Relaxed structures from a DFT study of these cases:
- a 2-atom In cluster on Ta(110)
- a single In adatom on Ta(110)
- a 3-atom In cluster on Ta(110)
- a 4-atom In cluster on Ta(110)
- a 5-atom In cluster on Ta(110)
- a 6-atom In cluster on Ta(110)

They can include metastable forms and reference structures, such as a clean host or a free molecule. Learned potentials proposed many of the starting structures, and made any amorphous part.

A slab (In6Ta96), relaxed in RPBE with the first 48 atoms held:
102
Lattice="11.5673 -8.1793 0 7.7115 10.9058 0 0 0 25.8483" pbc="T T F"
Ta 7.712 -5.453 2.027
Ta 10.603 -5.452 2.027
Ta 3.856 -2.727 2.027
Ta 6.748 -2.727 2.027
Ta 9.64 -2.727 2.027
Ta 12.531 -2.727 2.027
Ta 0 0 2.027
Ta 2.892 0 2.027
Ta 5.784 0 2.027
Ta 8.676 0 2.027
Ta 11.567 0 2.027
Ta 14.459 0 2.027
Ta 1.928 2.727 2.027
Ta 4.82 2.727 2.027
Ta 7.712 2.727 2.027
Ta 10.603 2.727 2.027
Ta 13.495 2.727 2.027
Ta 16.387 2.727 2.027
Ta 3.856 5.452 2.027
Ta 6.748 5.452 2.027
Ta 9.64 5.452 2.027
Ta 12.531 5.452 2.027
Ta 5.784 8.179 2.027
Ta 8.676 8.179 2.027
Ta 9.64 -6.816 4.388
Ta 5.784 -4.09 4.388
Ta 8.676 -4.09 4.388
Ta 11.567 -4.09 4.388
Ta 1.928 -1.363 4.388
Ta 4.82 -1.363 4.388
Ta 7.712 -1.363 4.388
Ta 10.603 -1.363 4.388
Ta 13.495 -1.363 4.388
Ta 0.964 1.363 4.388
Ta 3.856 1.363 4.388
Ta 6.748 1.363 4.388
Ta 9.64 1.363 4.388
Ta 12.531 1.363 4.388
Ta 15.423 1.363 4.388
Ta 2.892 4.09 4.388
Ta 5.784 4.09 4.388
Ta 8.676 4.09 4.388
Ta 11.567 4.09 4.388
Ta 14.459 4.09 4.388
Ta 4.82 6.816 4.388
Ta 7.712 6.816 4.388
Ta 10.603 6.816 4.388
Ta 6.748 9.542 4.388
Ta 11.577 -8.159 6.741
Ta 10.592 -5.442 6.742
Ta 13.495 -5.444 6.728
Ta 9.631 -2.727 6.734
Ta 12.523 -2.722 6.719
Ta 15.411 -2.735 6.709
Ta 2.904 0.012 6.733
Ta 5.794 -0.003 6.729
Ta 8.68 -0.002 6.722
Ta 11.563 0.002 6.722
Ta 14.449 0.003 6.729
Ta 17.338 -0.012 6.733
Ta 4.832 2.735 6.71
Ta 7.72 2.722 6.719
Ta 10.612 2.727 6.734
Ta 6.748 5.444 6.729
Ta 9.651 5.442 6.742
Ta 8.666 8.159 6.741
Ta 7.704 -5.448 6.764
Ta 3.866 -2.733 6.766
Ta 6.75 -2.734 6.761
Ta 13.493 2.735 6.76
Ta 16.377 2.733 6.766
Ta 12.539 5.448 6.765
Ta 9.63 9.527 8.935
Ta 6.754 9.554 8.935
Ta 9.683 -6.76 9.046
Ta 8.665 -4.077 9.016
Ta 11.55 -4.056 8.987
Ta 14.456 -4.091 8.983
Ta 7.742 -1.357 9.009
Ta 13.475 -1.369 8.987
Ta 4.86 -1.289 9.033
Ta 10.604 -1.349 8.986
Ta 9.639 1.349 8.987
Ta 15.383 1.29 9.033
Ta 1.007 1.395 9.044
Ta 3.881 1.419 8.995
Ta 6.768 1.369 8.986
Ta 12.501 1.358 9.008
Ta 5.787 4.091 8.984
Ta 8.693 4.057 8.987
Ta 11.579 4.077 9.017
Ta 4.795 6.761 8.995
Ta 7.669 6.785 9.044
Ta 10.559 6.76 9.047
Ta 14.5 4.066 9.06
Ta 13.455 6.84 9.06
In 4.194 -2.905 11.536
In 2.936 -0.006 11.464
In 17.297 -0.003 11.469
In 16.05 2.906 11.537
In 11.418 -7.976 11.582
In 8.82 7.958 11.593

A slab (In6Ta96), relaxed in PBEsol with the first 48 atoms held:
102
Lattice="11.3674 -8.038 0 7.5783 10.7173 0 0 0 25.4016" pbc="T T F"
Ta 7.579 -5.358 1.992
Ta 10.42 -5.358 1.992
Ta 3.789 -2.68 1.992
Ta 6.631 -2.68 1.992
Ta 9.473 -2.68 1.992
Ta 12.314 -2.68 1.992
Ta 0 0 1.992
Ta 2.842 0 1.992
Ta 5.684 0 1.992
Ta 8.526 0 1.992
Ta 11.367 0 1.992
Ta 14.209 0 1.992
Ta 1.895 2.68 1.992
Ta 4.737 2.68 1.992
Ta 7.579 2.68 1.992
Ta 10.42 2.68 1.992
Ta 13.262 2.68 1.992
Ta 16.104 2.68 1.992
Ta 3.789 5.358 1.992
Ta 6.631 5.358 1.992
Ta 9.473 5.358 1.992
Ta 12.314 5.358 1.992
Ta 5.684 8.038 1.992
Ta 8.526 8.038 1.992
Ta 9.473 -6.698 4.312
Ta 5.684 -4.019 4.312
Ta 8.526 -4.019 4.312
Ta 11.367 -4.019 4.312
Ta 1.895 -1.34 4.312
Ta 4.737 -1.34 4.312
Ta 7.579 -1.34 4.312
Ta 10.42 -1.34 4.312
Ta 13.262 -1.34 4.312
Ta 0.947 1.34 4.312
Ta 3.789 1.34 4.312
Ta 6.631 1.34 4.312
Ta 9.473 1.34 4.312
Ta 12.314 1.34 4.312
Ta 15.156 1.34 4.312
Ta 2.842 4.019 4.312
Ta 5.684 4.019 4.312
Ta 8.526 4.019 4.312
Ta 11.367 4.019 4.312
Ta 14.209 4.019 4.312
Ta 4.737 6.698 4.312
Ta 7.579 6.698 4.312
Ta 10.42 6.698 4.312
Ta 6.631 9.378 4.312
Ta 11.375 -8.014 6.623
Ta 7.567 -5.352 6.65
Ta 10.408 -5.346 6.622
Ta 13.261 -5.349 6.605
Ta 6.631 -2.692 6.645
Ta 9.461 -2.681 6.617
Ta 12.306 -2.673 6.598
Ta 15.144 -2.687 6.584
Ta 2.853 0.012 6.614
Ta 5.692 -0.006 6.609
Ta 8.529 -0.004 6.603
Ta 11.364 0.004 6.603
Ta 14.201 0.006 6.609
Ta 17.041 -0.011 6.614
Ta 4.749 2.688 6.584
Ta 7.587 2.673 6.598
Ta 10.431 2.681 6.617
Ta 13.262 2.692 6.645
Ta 6.632 5.349 6.606
Ta 9.486 5.346 6.622
Ta 12.325 5.352 6.65
Ta 8.518 8.014 6.623
Ta 3.801 -2.688 6.655
Ta 16.092 2.688 6.655
Ta 11.346 -3.981 8.832
Ta 14.205 -4.018 8.832
Ta 10.42 -1.322 8.838
Ta 13.24 -1.343 8.836
Ta 6.653 1.344 8.836
Ta 9.473 1.322 8.838
Ta 3.825 1.413 8.84
Ta 5.688 4.018 8.832
Ta 8.547 3.981 8.832
Ta 4.7 6.625 8.841
Ta 6.646 9.385 8.774
Ta 9.459 9.371 8.774
Ta 9.539 -6.63 8.896
Ta 8.503 -4.011 8.874
Ta 7.61 -1.341 8.857
Ta 4.778 -1.247 8.895
Ta 15.115 1.248 8.895
Ta 12.283 1.342 8.857
Ta 1.01 1.394 8.899
Ta 11.39 4.011 8.874
Ta 14.259 3.995 8.919
Ta 7.516 6.644 8.899
Ta 10.354 6.63 8.896
Ta 13.213 6.723 8.92
In 2.88 0.019 11.219
In 17.012 -0.018 11.219
In 11.258 -7.886 11.309
In 4.016 -2.804 11.259
In 15.876 2.804 11.259
In 8.634 7.89 11.309

A slab (In6Ta96), relaxed in RPBE with the first 48 atoms held:
102
Lattice="11.5673 -8.1793 0 7.7115 10.9058 0 0 0 25.8483" pbc="T T F"
Ta 7.712 -5.453 2.027
Ta 10.603 -5.452 2.027
Ta 3.856 -2.727 2.027
Ta 6.748 -2.727 2.027
Ta 9.64 -2.727 2.027
Ta 12.531 -2.727 2.027
Ta 0 0 2.027
Ta 2.892 0 2.027
Ta 5.784 0 2.027
Ta 8.676 0 2.027
Ta 11.567 0 2.027
Ta 14.459 0 2.027
Ta 1.928 2.727 2.027
Ta 4.82 2.727 2.027
Ta 7.712 2.727 2.027
Ta 10.603 2.727 2.027
Ta 13.495 2.727 2.027
Ta 16.387 2.727 2.027
Ta 3.856 5.452 2.027
Ta 6.748 5.452 2.027
Ta 9.64 5.452 2.027
Ta 12.531 5.452 2.027
Ta 5.784 8.179 2.027
Ta 8.676 8.179 2.027
Ta 9.64 -6.816 4.388
Ta 5.784 -4.09 4.388
Ta 8.676 -4.09 4.388
Ta 11.567 -4.09 4.388
Ta 1.928 -1.363 4.388
Ta 4.82 -1.363 4.388
Ta 7.712 -1.363 4.388
Ta 10.603 -1.363 4.388
Ta 13.495 -1.363 4.388
Ta 0.964 1.363 4.388
Ta 3.856 1.363 4.388
Ta 6.748 1.363 4.388
Ta 9.64 1.363 4.388
Ta 12.531 1.363 4.388
Ta 15.423 1.363 4.388
Ta 2.892 4.09 4.388
Ta 5.784 4.09 4.388
Ta 8.676 4.09 4.388
Ta 11.567 4.09 4.388
Ta 14.459 4.09 4.388
Ta 4.82 6.816 4.388
Ta 7.712 6.816 4.388
Ta 10.603 6.816 4.388
Ta 6.748 9.542 4.388
Ta 7.716 -5.452 6.734
Ta 10.615 -5.456 6.721
Ta 3.85 -2.717 6.73
Ta 6.762 -2.708 6.696
Ta 9.648 -2.733 6.717
Ta 12.538 -2.732 6.72
Ta 2.887 0 6.73
Ta 5.774 0.007 6.715
Ta 8.66 -0.02 6.693
Ta 11.565 -0.009 6.722
Ta 1.934 2.724 6.722
Ta 4.815 2.732 6.723
Ta 7.701 2.731 6.731
Ta 10.6 2.722 6.75
Ta 3.865 5.461 6.741
Ta 14.463 -0.001 6.75
Ta 13.49 2.728 6.775
Ta 16.389 2.721 6.759
Ta 6.746 5.467 6.764
Ta 9.63 5.459 6.774
Ta 12.536 5.458 6.756
Ta 5.79 8.18 6.761
Ta 8.669 8.18 6.769
Ta 7.715 10.892 6.752
Ta 9.688 -6.805 8.989
Ta 8.69 -4.086 8.995
Ta 11.58 -4.091 8.98
Ta 5.833 -4.005 8.969
Ta 7.718 -1.369 8.975
Ta 10.608 -1.38 8.988
Ta 13.509 -1.399 8.986
Ta 1.927 -1.343 9.022
Ta 4.815 -1.33 8.988
Ta 9.582 1.282 8.967
Ta 12.454 1.307 9.025
Ta 0.983 1.364 9
Ta 3.853 1.37 8.986
Ta 6.72 1.361 8.994
Ta 15.355 1.378 9.041
Ta 18.278 1.367 9.05
Ta 8.633 4.011 9.034
Ta 2.893 4.084 8.985
Ta 5.751 4.096 9.001
Ta 11.576 4.085 9.031
Ta 14.49 4.163 9.035
Ta 4.842 6.84 9.021
Ta 10.656 6.876 9.03
Ta 7.771 6.781 9.077
In 16.69 2.449 11.525
In 10.444 2.516 11.472
In 9.453 5.579 11.511
In 12.635 5.676 11.457
In 13.574 2.625 11.551
In 11.445 4.193 13.951

A slab (In6Ta96), relaxed in PBEsol with the first 48 atoms held:
102
Lattice="11.3674 -8.038 0 7.5783 10.7173 0 0 0 25.4016" pbc="T T F"
Ta 7.579 -5.358 1.992
Ta 10.42 -5.358 1.992
Ta 3.789 -2.68 1.992
Ta 6.631 -2.68 1.992
Ta 9.473 -2.68 1.992
Ta 12.314 -2.68 1.992
Ta 0 0 1.992
Ta 2.842 0 1.992
Ta 5.684 0 1.992
Ta 8.526 0 1.992
Ta 11.367 0 1.992
Ta 14.209 0 1.992
Ta 1.895 2.68 1.992
Ta 4.737 2.68 1.992
Ta 7.579 2.68 1.992
Ta 10.42 2.68 1.992
Ta 13.262 2.68 1.992
Ta 16.104 2.68 1.992
Ta 3.789 5.358 1.992
Ta 6.631 5.358 1.992
Ta 9.473 5.358 1.992
Ta 12.314 5.358 1.992
Ta 5.684 8.038 1.992
Ta 8.526 8.038 1.992
Ta 9.473 -6.698 4.312
Ta 5.684 -4.019 4.312
Ta 8.526 -4.019 4.312
Ta 11.367 -4.019 4.312
Ta 1.895 -1.34 4.312
Ta 4.737 -1.34 4.312
Ta 7.579 -1.34 4.312
Ta 10.42 -1.34 4.312
Ta 13.262 -1.34 4.312
Ta 0.947 1.34 4.312
Ta 3.789 1.34 4.312
Ta 6.631 1.34 4.312
Ta 9.473 1.34 4.312
Ta 12.314 1.34 4.312
Ta 15.156 1.34 4.312
Ta 2.842 4.019 4.312
Ta 5.684 4.019 4.312
Ta 8.526 4.019 4.312
Ta 11.367 4.019 4.312
Ta 14.209 4.019 4.312
Ta 4.737 6.698 4.312
Ta 7.579 6.698 4.312
Ta 10.42 6.698 4.312
Ta 6.631 9.378 4.312
Ta 10.431 -5.36 6.588
Ta 6.65 -2.658 6.562
Ta 9.482 -2.691 6.593
Ta 12.322 -2.68 6.6
Ta 2.836 -0.006 6.609
Ta 5.672 0.01 6.594
Ta 8.505 -0.025 6.555
Ta 11.362 -0.007 6.594
Ta 14.209 0.005 6.627
Ta 1.902 2.674 6.601
Ta 4.737 2.69 6.601
Ta 7.572 2.688 6.608
Ta 10.419 2.679 6.637
Ta 3.8 5.37 6.62
Ta 6.636 5.378 6.644
Ta 15.157 5.356 6.618
Ta 5.694 8.043 6.649
Ta 8.517 8.033 6.649
Ta 11.358 8.042 6.607
Ta 7.578 10.696 6.636
Ta 13.254 2.69 6.672
Ta 16.095 2.671 6.653
Ta 9.469 5.361 6.667
Ta 12.32 5.359 6.658
Ta 9.547 -6.662 8.822
Ta 11.384 -4.024 8.824
Ta 5.76 -3.872 8.803
Ta 10.43 -1.376 8.836
Ta 13.277 -1.366 8.836
Ta 4.72 -1.291 8.839
Ta 7.587 -1.344 8.824
Ta 9.384 1.206 8.791
Ta 3.787 1.348 8.829
Ta 6.594 1.351 8.847
Ta 2.843 4.016 8.832
Ta 5.65 4.039 8.849
Ta 8.545 -4.021 8.852
Ta 0.983 1.333 8.85
Ta 12.213 1.269 8.882
Ta 15.059 1.314 8.886
Ta 17.953 1.343 8.913
Ta 8.472 3.92 8.898
Ta 11.373 4.004 8.945
Ta 14.246 4.134 8.934
Ta 4.765 6.717 8.868
Ta 7.64 6.676 8.928
Ta 10.492 6.768 8.897
Ta 9.458 9.384 8.869
In 10.16 2.383 11.215
In 16.183 2.703 11.179
In 9.381 5.423 11.229
In 12.502 5.651 11.195
In 13.219 2.627 11.292
In 11.256 4.093 13.337
